Relaxed point defects in BaHf4N6 (C2/m)

Each is one defect in a periodic cell, named by the atoms that it adds and removes. Nearby atoms may have rearranged, and its site needn't be the most stable one. Unless it was free, the lattice is the bulk crystal's, which may come from another functional.

One N vacancy (Ba6Hf24N35), relaxed in r2SCAN:
65
Lattice="7.8175 4.9187 5.3096 -17.3941 0 -5.3352 -3.5181 0 10.5679" pbc="T T T"
N -11.09 1.631 -2.296
Hf -12.283 0.011 -1.773
N -13.924 1.608 -1.289
Hf -6.032 1.598 -0.865
N -7.155 3.257 -0.214
Ba -9.578 2.151 0.084
N -2.437 1.637 0.318
N -11.975 3.244 0.295
Hf -13.096 1.599 0.911
Hf -3.602 3.266 0.925
N -5.18 4.913 1.334
N -5.233 1.648 1.371
Hf -16.441 1.626 1.806
Hf -6.755 3.197 1.82
N -8.018 1.654 2.339
N 1.609 3.221 2.4
N -12.872 1.6 2.986
N -3.3 3.253 2.993
Hf -4.492 1.627 3.531
Hf 5.126 3.281 3.559
N -15.693 1.602 3.964
N -6.104 3.231 4.036
N 3.454 4.896 4.037
Hf -7.777 1.631 4.431
Hf 1.861 3.238 4.475
Hf -7.65 4.895 4.543
Ba -11.146 4.876 4.805
N 0.628 1.582 5.028
N -8.958 3.293 5.015
Ba -1.687 3.479 5.126
N 0.61 4.89 5.055
Ba -11.335 1.495 5.29
N -4.018 1.592 5.632
N -13.654 3.247 5.555
N -4.07 4.891 5.607
Hf -14.84 1.61 6.191
Hf -5.282 3.246 6.203
Hf 4.299 4.891 6.23
N -6.97 1.611 6.616
N -6.925 4.861 6.612
N 2.581 3.243 6.661
Hf -18.058 1.671 7.064
Hf -8.636 3.26 7.119
Hf 0.943 4.895 7.13
N -9.793 1.61 7.625
N -9.845 4.916 7.643
N -0.286 3.227 7.65
Ba -2.707 1.271 8.124
N -4.982 3.183 8.303
N 4.468 4.888 8.288
Hf -6.265 1.597 8.814
Hf 3.307 3.217 8.815
Hf -6.195 4.849 8.818
N -7.884 3.279 9.261
N 1.66 4.885 9.321
Hf 0.019 3.289 9.737
Hf -9.482 4.883 9.755
N -1.152 1.63 10.365
N -1.176 4.905 10.355
N -5.826 4.866 10.896
Ba -3.696 2.902 11.114
Hf 2.494 4.859 11.46
N 0.872 3.217 11.937
Hf -0.776 4.913 12.418
N 2.766 4.911 13.538
